Relaxed point defects in Ru3SeS5 (P212121)

Each is one defect in a periodic cell, named by the atoms that it adds and removes. Nearby atoms may have rearranged, and its site needn't be the most stable one. Unless it was free, the lattice is the bulk crystal's, which may come from another functional.

One interstitial Se atom (Ru48S80Se17, charge +4), loosely relaxed in r2SCAN:
145
Lattice="0 11.3826 0 -11.3819 5.6913 0 0 0 17.0771" pbc="T T T"
Ru -5.665 5.646 0.045
Ru -0.03 5.699 0.049
Ru -11.357 5.679 0.051
Ru -5.534 11.323 0.097
S -0.665 2.187 0.648
S -7.867 5.029 0.649
S -2.243 5.037 0.64
S -6.295 7.764 0.573
S -0.641 7.921 0.644
S -2.165 10.727 0.625
Se -9.152 10.751 0.598
S -6.321 13.584 0.637
S -7.019 10.162 1.21
Se -3.491 2.196 2.182
S -5.064 5.028 2.233
Se -9.224 7.833 2.199
Se -3.509 7.89 2.155
Se -9.196 13.589 2.184
S -10.743 16.406 2.235
S -4.876 10.785 2.296
S -10.932 10.733 2.41
Ru -5.77 8.611 2.793
Ru -0.066 2.841 2.887
Ru -8.53 5.631 2.852
Ru -2.872 5.656 2.861
Ru -0.052 8.535 2.87
Ru -8.542 11.33 2.922
Ru -2.789 11.338 2.873
Ru -5.74 14.225 2.873
S -0.61 0.617 3.505
S -6.345 6.311 3.483
S -2.193 9.183 3.544
S -7.882 14.865 3.546
S -2.219 3.489 3.556
S -0.73 6.368 3.565
S -7.938 9.142 3.638
S -6.308 12.05 3.551
S -9.206 6.316 5.03
S -3.53 6.338 5.02
S -3.489 12.03 5.031
S -5.067 3.474 5.065
S -10.78 9.147 5.092
S -5.071 9.178 5.057
S -9.213 12.042 5.056
S -10.759 14.855 5.065
Ru -2.875 2.801 5.695
Ru -11.358 5.69 5.68
Ru -5.678 5.707 5.67
Ru -8.568 8.473 5.712
Ru -2.882 8.495 5.679
Ru -11.376 11.398 5.693
Ru -5.67 11.399 5.675
Ru -8.563 14.181 5.688
S -0.668 2.182 6.319
S -6.356 7.875 6.306
S -0.668 7.889 6.315
S -6.348 13.583 6.317
Se -7.901 5.028 6.372
Se -2.222 5.031 6.378
Se -7.893 10.711 6.385
Se -2.207 10.718 6.377
S -3.516 2.193 7.91
S -5.081 5.064 7.902
S -9.215 7.88 7.926
S -3.52 7.884 7.903
S -10.77 10.753 7.913
S -5.072 10.753 7.911
S -9.211 13.581 7.907
S -10.768 16.446 7.907
Ru -0.039 2.835 8.485
Ru -5.728 8.528 8.474
Ru -0.041 8.529 8.479
Ru -5.727 14.218 8.479
Ru -8.576 5.7 8.599
Ru -2.89 5.701 8.597
Ru -8.576 11.395 8.595
Ru -2.885 11.39 8.6
S -0.672 0.652 9.169
S -2.227 3.476 9.175
S -6.363 6.346 9.166
S -0.675 6.348 9.167
S -7.915 9.168 9.174
S -2.225 9.168 9.171
S -6.36 12.038 9.168
S -7.911 14.86 9.164
Se -5.05 3.512 10.708
Se -10.739 9.206 10.704
Se -5.048 9.204 10.705
Se -10.739 14.898 10.7
S -9.188 6.353 10.77
S -3.498 6.353 10.772
S -9.189 12.049 10.767
S -3.494 12.045 10.773
Ru -0.021 0.052 11.377
Ru -2.824 2.848 11.393
Ru -5.713 5.741 11.377
Ru -0.025 5.747 11.382
Ru -8.51 8.538 11.392
Ru -2.823 8.538 11.389
Ru -5.713 11.435 11.38
Ru -8.512 14.235 11.382
S -0.672 2.204 12.033
S -7.908 5.076 11.999
S -2.224 5.071 12.004
S -6.355 7.896 12.048
S -0.668 7.905 12.047
S -7.894 10.754 11.986
S -2.22 10.76 12.002
S -6.356 13.59 12.054
S -5.042 5.04 13.522
S -10.738 10.734 13.507
S -5.037 10.747 13.528
S -9.18 13.636 13.524
S -10.728 16.436 13.52
S -3.49 2.215 13.571
S -9.181 7.911 13.562
S -3.484 7.913 13.566
Ru -5.682 2.886 14.226
Ru -0.001 2.882 14.194
Ru -8.571 5.693 14.203
Ru -2.889 5.683 14.205
Ru -5.665 8.59 14.213
Ru -8.59 11.396 14.161
Ru -2.872 11.377 14.199
Ru -11.37 14.284 14.209
S -2.219 3.495 14.811
S -7.898 9.194 14.807
S -2.195 9.193 14.814
S -7.88 14.91 14.806
Se -0.648 0.649 14.869
Se -6.33 6.344 14.868
Se -0.68 6.365 14.862
Se -6.325 12.018 14.906
S -9.249 12.293 16.122
S -5.028 3.466 16.42
S -9.174 6.289 16.402
S -3.476 6.306 16.41
S -10.826 9.078 16.353
S -4.952 9.162 16.369
S -3.411 12.035 16.398
S -10.734 14.916 16.415
Ru -2.816 2.857 17.016
Ru -8.543 8.486 17.003
Ru -2.816 8.534 16.997
Ru -8.528 14.277 16.983

One interstitial Se atom (Ru48S80Se17, charge +6), loosely relaxed in r2SCAN:
145
Lattice="0 11.3826 0 -11.3819 5.6913 0 0 0 17.0771" pbc="T T T"
Ru -5.664 5.649 0.047
Ru -11.354 5.682 0.055
Ru -0.019 5.689 0.051
Ru -5.532 11.317 0.073
S -6.275 7.764 0.548
S -7.865 5.033 0.649
S -2.241 5.035 0.637
S -0.637 7.922 0.648
S -2.158 10.721 0.628
Se -9.142 10.767 0.589
S -6.315 13.59 0.63
S -0.667 2.185 0.655
S -6.99 10.153 1.284
Se -3.487 2.201 2.188
S -5.061 5.031 2.235
Se -9.236 7.82 2.202
Se -3.507 7.893 2.157
Se -9.189 13.591 2.186
S -10.743 16.401 2.24
S -4.854 10.8 2.284
S -10.934 10.718 2.405
Ru -5.809 8.643 2.745
Ru -8.527 5.626 2.846
Ru -0.068 2.837 2.891
Ru -2.865 5.661 2.856
Ru -0.049 8.527 2.874
Ru -8.519 11.302 2.888
Ru -2.779 11.337 2.868
Ru -5.739 14.226 2.872
S -0.605 0.614 3.513
S -6.344 6.306 3.481
S -2.188 9.183 3.545
S -2.217 3.492 3.559
S -0.725 6.365 3.568
S -6.295 12.061 3.556
S -7.879 14.862 3.552
S -7.961 9.116 3.651
S -9.205 6.31 5.034
S -3.528 6.337 5.021
S -3.485 12.028 5.034
S -5.065 3.473 5.067
S -10.785 9.145 5.098
S -5.073 9.181 5.057
S -9.212 12.042 5.05
S -10.761 14.855 5.07
Ru -2.874 2.8 5.694
Ru -11.356 5.692 5.685
Ru -5.679 5.708 5.664
Ru -8.566 8.471 5.716
Ru -2.882 8.495 5.672
Ru -11.372 11.4 5.689
Ru -5.67 11.399 5.667
Ru -8.563 14.178 5.688
S -0.669 2.182 6.323
S -6.355 7.875 6.305
S -0.666 7.891 6.317
S -6.347 13.584 6.316
Se -7.901 5.026 6.374
Se -2.221 5.03 6.378
Se -7.892 10.709 6.383
Se -2.207 10.718 6.378
S -3.517 2.196 7.912
S -5.083 5.067 7.902
S -9.219 7.879 7.934
S -3.52 7.89 7.903
S -10.774 10.752 7.915
S -5.074 10.757 7.912
S -9.212 13.581 7.908
S -10.77 16.445 7.912
Ru -0.04 2.834 8.488
Ru -5.73 8.53 8.471
Ru -0.04 8.528 8.482
Ru -5.728 14.223 8.478
Ru -8.578 5.699 8.6
Ru -2.89 5.705 8.597
Ru -8.58 11.395 8.594
Ru -2.887 11.39 8.601
S -0.675 0.652 9.17
S -2.228 3.477 9.173
S -6.362 6.348 9.164
S -0.674 6.349 9.164
S -7.916 9.166 9.173
S -2.228 9.169 9.17
S -6.362 12.041 9.162
S -7.914 14.861 9.161
Se -5.052 3.515 10.706
Se -10.743 9.205 10.705
Se -5.05 9.205 10.703
Se -10.742 14.895 10.703
S -9.187 6.353 10.772
S -3.501 6.354 10.764
S -9.192 12.048 10.768
S -3.498 12.048 10.774
Ru -0.026 0.051 11.378
Ru -2.825 2.846 11.39
Ru -5.708 5.749 11.381
Ru -0.029 5.744 11.385
Ru -8.514 8.54 11.396
Ru -2.824 8.538 11.395
Ru -5.717 11.436 11.378
Ru -8.513 14.234 11.383
S -0.674 2.205 12.035
S -7.913 5.076 12
S -2.227 5.068 12.002
S -6.361 7.9 12.046
S -7.901 10.758 11.979
S -2.214 10.766 12.004
S -6.359 13.595 12.05
S -0.669 7.903 12.051
S -5.042 5.041 13.519
S -10.741 10.728 13.504
S -5.044 10.741 13.517
S -9.184 13.639 13.521
S -10.732 16.434 13.523
S -3.497 2.218 13.569
S -9.186 7.91 13.566
S -3.486 7.909 13.565
Ru -5.685 2.886 14.224
Ru -0.001 2.878 14.197
Ru -8.574 5.696 14.207
Ru -2.891 5.68 14.202
Ru -5.67 8.589 14.213
Ru -8.596 11.391 14.165
Ru -2.888 11.369 14.209
Ru -11.37 14.28 14.213
S -2.224 3.491 14.807
S -7.902 9.196 14.809
S -2.194 9.188 14.811
S -7.883 14.914 14.802
Se -0.65 0.644 14.873
Se -6.331 6.342 14.865
Se -0.681 6.362 14.865
Se -6.323 12.024 14.897
S -9.228 12.306 16.112
S -5.033 3.463 16.418
S -9.168 6.292 16.408
S -3.472 6.301 16.409
S -10.839 9.08 16.36
S -4.948 9.161 16.355
S -3.403 12.041 16.401
S -10.738 14.915 16.419
Ru -2.822 2.85 17.015
Ru -8.534 8.52 17.031
Ru -2.816 8.532 16.997
Ru -8.53 14.277 16.982

One interstitial Se atom (Ru48S80Se17, charge -2), loosely relaxed in r2SCAN:
145
Lattice="0 11.3826 0 -11.3819 5.6913 0 0 0 17.0771" pbc="T T T"
Ru -5.664 5.682 0.042
Ru -11.361 11.38 0.03
Ru -5.662 11.367 0.041
Ru -11.345 17.052 0.018
S -0.649 2.181 0.543
S -7.866 5.031 0.64
S -2.188 5.025 0.601
S -6.326 7.89 0.642
S -0.63 7.888 0.63
S -2.167 10.702 0.614
S -6.354 13.58 0.627
S -7.861 10.72 0.656
Se -3.602 2.087 2.046
Se -3.471 7.842 2.148
S -5.053 5.013 2.204
Se -9.232 7.843 2.172
S -10.753 10.706 2.174
S -5.043 10.684 2.201
Se -9.183 13.538 2.16
S -10.717 16.369 2.195
Ru -0.208 2.657 2.712
Ru -8.515 5.635 2.848
Ru -2.842 5.601 2.813
Ru -5.692 8.511 2.833
Ru -0.016 8.514 2.842
Ru -2.839 11.277 2.816
Ru -5.761 14.208 2.833
Ru -8.486 11.334 2.851
S -2.389 3.412 3.342
S -0.672 0.521 3.421
S -6.311 6.305 3.483
S -0.62 6.312 3.487
S -7.755 9.157 3.517
S -2.163 9.153 3.519
S -6.336 12.005 3.486
S -7.869 14.88 3.536
S -0.548 3.146 4.892
Se -10.063 9.683 4.936
S -5.069 3.468 5.027
S -3.469 6.319 4.992
S -9.163 6.361 5.024
S -5.002 9.157 5.036
S -3.507 12 4.973
S -9.122 12.156 5.042
S -10.711 14.865 5.03
Ru -2.977 2.743 5.692
Ru -5.611 5.682 5.674
Ru -2.831 8.495 5.672
Ru -5.62 11.384 5.674
Ru -8.51 14.218 5.699
Ru -11.317 17.019 5.691
Ru -8.325 8.463 5.779
Ru -11.281 11.575 5.771
S -6.205 7.832 6.341
S -0.656 7.938 6.342
S -6.326 13.572 6.313
Se -7.847 5.051 6.378
Se -2.181 5.053 6.409
Se -7.763 10.739 6.443
Se -2.179 10.679 6.362
S -0.743 1.943 6.508
S -3.536 2.19 7.888
S -5.023 5.065 7.895
S -9.145 7.907 7.907
S -3.479 7.897 7.899
S -10.71 10.815 7.915
S -5.003 10.751 7.893
S -9.177 13.603 7.913
S -10.702 16.437 7.896
Ru -5.698 2.853 8.487
Ru -5.655 8.54 8.498
Ru -11.37 8.565 8.492
Ru 0 8.569 8.5
Ru -8.533 5.733 8.601
Ru -2.856 5.734 8.602
Ru -8.523 11.427 8.617
Ru -2.846 11.417 8.586
S -0.64 0.688 9.207
S -2.179 3.52 9.191
S -6.328 6.376 9.193
S -0.646 6.39 9.209
S -7.85 9.201 9.217
S -2.173 9.212 9.199
S -6.328 12.07 9.201
S -7.872 14.897 9.199
Se -5.014 3.546 10.705
Se -10.692 9.247 10.712
Se -5.006 9.239 10.718
Se -10.696 14.927 10.719
S -9.163 6.385 10.77
S -3.478 6.385 10.775
S -9.165 12.079 10.78
S -3.475 12.076 10.755
Ru -2.793 2.866 11.384
Ru -11.374 5.77 11.387
Ru -5.685 5.769 11.392
Ru -8.477 8.56 11.408
Ru -2.789 8.558 11.401
Ru -11.375 11.466 11.396
Ru -5.681 11.463 11.392
Ru -8.483 14.251 11.408
S -7.874 5.083 12.033
S -2.186 5.084 12.024
S -7.868 10.774 12.042
S -2.18 10.773 12.022
S -0.646 2.227 12.055
S -6.334 7.916 12.078
S -0.645 7.919 12.074
S -6.338 13.608 12.069
S -5.015 5.064 13.533
S -10.701 10.758 13.533
S -5.013 10.754 13.536
S -10.7 16.444 13.532
S -3.482 2.23 13.559
S -9.167 7.923 13.578
S -3.479 7.923 13.573
S -9.168 13.612 13.581
Ru -5.669 2.916 14.213
Ru -8.553 5.707 14.211
Ru -2.865 5.703 14.196
Ru -11.349 8.61 14.193
Ru -5.662 8.606 14.224
Ru -8.554 11.396 14.215
Ru -2.862 11.393 14.194
Ru -11.354 14.295 14.215
S -2.177 3.53 14.814
S -2.177 9.219 14.835
S -7.871 14.911 14.846
Se -0.637 0.684 14.878
Se -6.334 6.381 14.901
Se -0.645 6.379 14.887
S -7.865 9.22 14.857
Se -6.335 12.072 14.9
S -5.023 3.516 16.401
S -9.165 6.338 16.417
S -3.478 6.333 16.406
S -10.697 9.203 16.387
S -5.006 9.201 16.419
S -9.172 12.031 16.42
S -3.485 12.015 16.383
S -10.7 14.887 16.414
Ru -2.83 2.845 16.952
Ru -2.802 8.543 17.004
Ru -8.505 8.554 17.027
Ru -8.507 14.241 17.015

One interstitial Se atom (Ru48S80Se17, charge +3, atomic moments summing to 0.9 μB), loosely relaxed in r2SCAN:
145
Lattice="0 11.3826 0 -11.3819 5.6913 0 0 0 17.0771" pbc="T T T"
Ru -5.668 5.671 0.047
Ru -0.106 5.717 0.046
Ru -5.534 11.375 0.041
Ru -11.355 5.679 0.053
S -2.261 5.035 0.643
S -6.294 7.807 0.637
Se -9.187 10.734 0.603
S -2.164 10.724 0.63
S -6.31 13.603 0.626
S -0.669 2.188 0.65
S -7.864 5.041 0.651
S -0.656 7.923 0.651
S -7.109 10.325 1.062
Se -3.496 2.18 2.181
S -5.065 5.023 2.238
Se -9.213 7.843 2.202
Se -3.498 7.872 2.171
Se -9.192 13.583 2.181
S -10.739 16.403 2.237
S -4.907 10.726 2.289
S -10.959 10.741 2.408
Ru -0.068 2.839 2.887
Ru -8.526 5.626 2.852
Ru -2.872 5.646 2.862
Ru -5.712 8.518 2.875
Ru -0.044 8.532 2.875
Ru -8.54 11.329 2.909
Ru -2.8 11.329 2.867
Ru -5.738 14.218 2.865
S -0.616 0.608 3.502
S -6.336 6.302 3.499
S -2.187 9.175 3.547
S -6.302 12.024 3.53
S -7.878 14.862 3.544
S -2.221 3.478 3.554
S -0.729 6.359 3.576
S -7.89 9.137 3.604
S -9.199 6.316 5.024
S -3.524 6.327 5.025
S -9.206 12.036 5.049
S -3.492 12.017 5.026
S -5.065 3.462 5.062
S -10.771 9.143 5.086
S -5.057 9.154 5.066
S -10.752 14.852 5.065
Ru -2.873 2.789 5.695
Ru -11.352 5.688 5.68
Ru -5.67 5.691 5.681
Ru -8.565 8.473 5.704
Ru -2.869 8.482 5.69
Ru -11.37 11.391 5.702
Ru -5.666 11.385 5.678
Ru -8.559 14.176 5.689
S -0.663 2.177 6.315
S -6.349 7.868 6.31
S -0.659 7.881 6.319
S -6.344 13.57 6.31
Se -7.897 5.023 6.371
Se -2.217 5.021 6.38
Se -7.89 10.705 6.377
Se -2.202 10.711 6.374
S -3.516 2.188 7.908
S -5.076 5.06 7.906
S -9.21 7.876 7.917
S -3.517 7.88 7.906
S -10.764 10.748 7.913
S -5.069 10.749 7.907
S -9.207 13.574 7.906
S -10.764 16.443 7.906
Ru -0.035 2.833 8.483
Ru -5.726 8.525 8.478
Ru -0.035 8.527 8.481
Ru -5.725 14.217 8.478
Ru -8.574 5.697 8.598
Ru -2.885 5.698 8.599
Ru -8.572 11.39 8.595
Ru -2.881 11.387 8.597
S -0.67 0.651 9.168
S -2.224 3.473 9.175
S -6.361 6.345 9.169
S -0.672 6.346 9.169
S -7.912 9.164 9.173
S -2.221 9.165 9.174
S -6.358 12.037 9.166
S -7.909 14.858 9.165
Se -5.048 3.514 10.706
Se -10.738 9.207 10.703
Se -5.047 9.204 10.705
Se -10.738 14.897 10.702
S -9.188 6.354 10.769
S -3.497 6.355 10.771
S -9.187 12.049 10.766
S -3.494 12.045 10.769
Ru -0.021 0.051 11.375
Ru -2.821 2.847 11.391
Ru -5.713 5.744 11.379
Ru -0.024 5.748 11.382
Ru -8.51 8.538 11.391
Ru -2.821 8.54 11.392
Ru -5.712 11.435 11.377
Ru -8.511 14.236 11.384
S -0.67 2.204 12.032
S -7.907 5.079 12.002
S -2.226 5.072 12.005
S -7.896 10.756 11.989
S -2.218 10.762 12.003
S -6.356 7.899 12.052
S -0.668 7.905 12.051
S -6.355 13.593 12.052
S -5.047 5.053 13.527
S -10.741 10.739 13.514
S -5.034 10.75 13.526
S -9.181 13.637 13.53
S -10.726 16.439 13.522
S -3.493 2.22 13.571
S -9.186 7.915 13.563
S -3.489 7.917 13.57
Ru -5.686 2.899 14.218
Ru -0.009 2.881 14.193
Ru -8.571 5.701 14.204
Ru -2.894 5.688 14.2
Ru -5.672 8.597 14.216
Ru -8.583 11.393 14.162
Ru -2.87 11.379 14.197
Ru -11.371 14.29 14.209
S -2.225 3.499 14.81
S -7.898 9.2 14.812
S -2.198 9.198 14.82
S -7.881 14.918 14.81
Se -0.648 0.65 14.871
Se -6.336 6.359 14.882
Se -0.691 6.373 14.863
Se -6.324 12.041 14.888
S -9.265 12.297 16.132
S -5.031 3.49 16.421
S -9.175 6.299 16.409
S -3.49 6.318 16.414
S -10.851 9.083 16.352
S -4.965 9.171 16.385
S -3.4 12.036 16.399
S -10.731 14.916 16.417
Ru -2.824 2.856 17.015
Ru -8.54 8.502 17.004
Ru -2.814 8.541 17.004
Ru -8.515 14.282 16.992

One interstitial Se atom (Ru48S80Se17, charge +5, atomic moments summing to 0.9 μB), loosely relaxed in r2SCAN:
145
Lattice="0 11.3826 0 -11.3819 5.6913 0 0 0 17.0771" pbc="T T T"
Ru -5.663 5.645 0.047
Ru -11.352 5.682 0.053
Ru -0.024 5.693 0.051
Ru -5.535 11.318 0.079
S -7.866 5.031 0.65
S -2.242 5.036 0.637
S -6.283 7.761 0.559
S -0.64 7.922 0.645
S -2.16 10.724 0.627
Se -9.146 10.766 0.594
S -6.316 13.586 0.633
S -0.668 2.186 0.653
S -7.004 10.151 1.237
Se -3.49 2.198 2.185
S -5.062 5.028 2.235
Se -9.232 7.826 2.203
Se -3.509 7.892 2.159
Se -9.192 13.59 2.189
S -10.742 16.404 2.238
S -4.867 10.795 2.291
S -10.934 10.724 2.409
Ru -5.796 8.629 2.767
Ru -0.069 2.839 2.89
Ru -8.527 5.63 2.851
Ru -2.867 5.657 2.857
Ru -0.052 8.531 2.87
Ru -8.533 11.312 2.903
Ru -2.785 11.34 2.871
Ru -5.74 14.225 2.871
S -0.607 0.614 3.51
S -6.343 6.309 3.483
S -2.191 9.184 3.546
S -2.219 3.489 3.56
S -0.727 6.366 3.565
S -7.953 9.127 3.648
S -6.302 12.053 3.553
S -7.88 14.864 3.551
S -9.205 6.313 5.033
S -3.527 6.336 5.019
S -3.487 12.029 5.034
S -5.068 3.472 5.066
S -10.784 9.144 5.096
S -5.073 9.177 5.055
S -9.212 12.041 5.053
S -10.761 14.855 5.067
Ru -2.877 2.801 5.697
Ru -11.356 5.692 5.684
Ru -5.674 5.708 5.669
Ru -8.57 8.472 5.719
Ru -2.883 8.493 5.676
Ru -11.374 11.398 5.69
Ru -5.669 11.397 5.672
Ru -8.565 14.179 5.689
S -0.671 2.181 6.32
S -6.356 7.875 6.304
S -0.667 7.888 6.315
S -6.349 13.581 6.315
Se -7.899 5.026 6.372
Se -2.221 5.03 6.378
Se -7.892 10.71 6.383
Se -2.206 10.716 6.376
S -3.519 2.195 7.913
S -5.081 5.065 7.904
S -9.219 7.88 7.933
S -3.522 7.888 7.904
S -10.771 10.754 7.915
S -5.071 10.756 7.912
S -9.213 13.583 7.91
S -10.769 16.445 7.912
Ru -0.043 2.837 8.483
Ru -5.731 8.531 8.47
Ru -0.044 8.529 8.479
Ru -5.731 14.22 8.477
Ru -8.575 5.701 8.596
Ru -2.888 5.705 8.595
Ru -8.576 11.398 8.592
Ru -2.883 11.392 8.596
S -0.672 0.654 9.171
S -2.229 3.478 9.175
S -6.362 6.347 9.165
S -0.674 6.348 9.168
S -7.916 9.169 9.175
S -2.228 9.169 9.172
S -6.359 12.039 9.167
S -7.913 14.862 9.165
Se -5.05 3.513 10.705
Se -10.741 9.205 10.703
Se -5.049 9.205 10.703
Se -10.74 14.898 10.701
S -9.187 6.352 10.769
S -3.499 6.354 10.768
S -9.192 12.048 10.766
S -3.495 12.045 10.771
Ru -0.021 0.052 11.379
Ru -2.825 2.845 11.391
Ru -5.711 5.744 11.379
Ru -0.027 5.743 11.385
Ru -8.513 8.539 11.395
Ru -2.823 8.538 11.394
Ru -5.714 11.437 11.382
Ru -8.514 14.232 11.384
S -0.673 2.204 12.033
S -7.911 5.075 11.999
S -2.227 5.069 12.001
S -6.357 7.898 12.044
S -0.668 7.903 12.047
S -7.897 10.757 11.98
S -2.217 10.763 12.003
S -6.357 13.594 12.05
S -5.04 5.04 13.519
S -10.738 10.731 13.506
S -5.039 10.742 13.522
S -9.183 13.638 13.524
S -10.728 16.436 13.522
S -3.493 2.217 13.57
S -9.185 7.911 13.564
S -3.486 7.912 13.566
Ru -5.683 2.888 14.224
Ru -0.003 2.881 14.194
Ru -8.57 5.697 14.206
Ru -2.888 5.682 14.202
Ru -5.67 8.589 14.212
Ru -8.591 11.393 14.162
Ru -2.881 11.374 14.204
Ru -11.372 14.283 14.211
S -2.222 3.493 14.809
S -7.901 9.194 14.808
S -2.195 9.191 14.814
S -7.882 14.913 14.805
Se -0.649 0.646 14.871
Se -6.328 6.342 14.866
Se -0.679 6.364 14.864
Se -6.321 12.023 14.898
S -9.236 12.3 16.114
S -5.03 3.463 16.417
S -9.168 6.293 16.406
S -3.474 6.304 16.408
S -10.835 9.08 16.356
S -4.948 9.16 16.358
S -3.405 12.036 16.401
S -10.735 14.916 16.416
Ru -2.82 2.854 17.017
Ru -8.535 8.515 17.024
Ru -2.819 8.533 17
Ru -8.528 14.275 16.986

One interstitial S atom (Ru48S81Se16, charge +2), loosely relaxed in r2SCAN:
145
Lattice="0 11.3826 0 -11.3819 5.6913 0 0 0 17.0771" pbc="T T T"
Ru -5.689 5.687 0.045
Ru -11.368 11.383 0.03
Ru -5.609 11.373 0.042
Ru -11.337 5.673 0.058
S -2.363 5.079 0.502
S -0.636 2.189 0.615
S -7.868 5.022 0.637
S -6.307 7.896 0.638
S -0.625 7.924 0.632
S -7.72 10.712 0.592
S -2.16 10.719 0.637
S -6.3 13.595 0.635
S -9.995 10.397 1.871
Se -3.496 2.157 2.158
S -5.081 5.023 2.228
S -0.542 4.997 2.226
Se -9.138 7.788 2.168
Se -3.495 7.879 2.171
S -5.001 10.709 2.241
Se -9.152 13.553 2.188
S -10.707 16.402 2.229
Ru -0.042 2.811 2.877
Ru -8.505 5.612 2.862
Ru -2.946 5.665 2.883
Ru -5.702 8.525 2.872
Ru -0.01 8.542 2.876
Ru -8.353 11.341 2.878
Ru -2.801 11.321 2.851
Ru -5.703 14.222 2.866
S -0.615 0.595 3.513
S -6.318 6.298 3.502
S -2.173 9.18 3.544
S -6.221 12.019 3.524
S -7.852 14.85 3.546
S -2.274 3.413 3.604
S -7.813 9.141 3.563
S -0.731 6.487 3.686
S -9.168 6.315 5.022
S -3.518 6.323 5.042
S -9.151 12.006 5.015
S -3.473 11.997 5.031
S -5.052 3.453 5.074
S -5.03 9.146 5.065
S -10.727 9.154 5.07
S -10.715 14.852 5.071
Ru -2.858 2.768 5.716
Ru -11.329 5.687 5.686
Ru -5.651 5.68 5.692
Ru -8.527 8.476 5.69
Ru -2.844 8.477 5.699
Ru -11.325 11.374 5.7
Ru -5.619 11.37 5.693
Ru -8.532 14.163 5.693
S -0.636 2.172 6.321
S -6.321 7.865 6.317
S -0.63 7.881 6.334
S -6.319 13.554 6.318
Se -7.878 5.011 6.378
Se -2.187 5.01 6.383
Se -7.861 10.707 6.377
Se -2.174 10.702 6.381
S -3.493 2.179 7.929
S -5.053 5.054 7.914
S -9.182 7.873 7.911
S -3.492 7.875 7.913
S -10.729 10.738 7.919
S -5.045 10.742 7.917
S -9.18 13.566 7.911
S -10.737 16.437 7.915
Ru -0.01 2.829 8.485
Ru -5.702 8.52 8.487
Ru -0.009 8.52 8.491
Ru -5.7 14.21 8.491
Ru -8.549 5.693 8.602
Ru -2.858 5.694 8.604
Ru -8.545 11.384 8.604
Ru -2.856 11.38 8.609
S -0.645 0.648 9.179
S -2.198 3.469 9.187
S -6.337 6.34 9.179
S -0.645 6.339 9.181
S -7.887 9.16 9.182
S -2.195 9.16 9.186
S -6.334 12.03 9.182
S -7.887 14.852 9.182
Se -5.027 3.512 10.716
Se -10.714 9.201 10.716
Se -5.025 9.203 10.715
Se -10.713 14.894 10.719
S -9.163 6.349 10.778
S -3.473 6.352 10.778
S -9.161 12.042 10.781
S -3.471 12.041 10.781
Ru -2.799 2.845 11.4
Ru -11.381 5.743 11.386
Ru -5.69 5.744 11.389
Ru -8.487 8.535 11.4
Ru -2.799 8.539 11.402
Ru -11.378 11.434 11.393
Ru -5.687 11.435 11.391
Ru -8.487 14.228 11.401
S -7.888 5.071 12.019
S -2.195 5.069 12.013
S -7.883 10.76 12.018
S -2.196 10.762 12.02
S -0.647 2.205 12.056
S -6.334 7.9 12.064
S -0.644 7.901 12.064
S -6.335 13.591 12.064
S -5.029 5.053 13.533
S -10.704 10.737 13.541
S -5.017 10.743 13.538
S -10.713 16.436 13.538
S -3.472 2.221 13.58
S -9.16 7.909 13.581
S -3.47 7.921 13.576
S -9.157 13.609 13.582
Ru -5.665 2.896 14.222
Ru -8.561 5.687 14.211
Ru -2.877 5.698 14.193
Ru -11.353 8.583 14.217
Ru -5.659 8.59 14.223
Ru -8.554 11.382 14.215
Ru -2.861 11.379 14.214
Ru -11.35 14.284 14.228
S -2.198 3.5 14.813
S -7.869 9.192 14.83
S -2.183 9.202 14.833
S -7.878 14.884 14.832
Se -0.63 0.658 14.89
Se -6.339 6.359 14.884
Se -0.641 6.374 14.871
Se -6.308 12.047 14.889
S -5.039 3.495 16.425
S -9.15 6.311 16.428
S -3.529 6.353 16.365
S -10.705 9.16 16.382
S -5.002 9.193 16.422
S -9.125 12.025 16.401
S -3.431 12.009 16.426
S -10.697 14.878 16.434
Ru -2.828 2.859 16.998
Ru -8.47 8.521 17.004
Ru -2.808 8.549 17.011
Ru -8.502 14.222 17.017
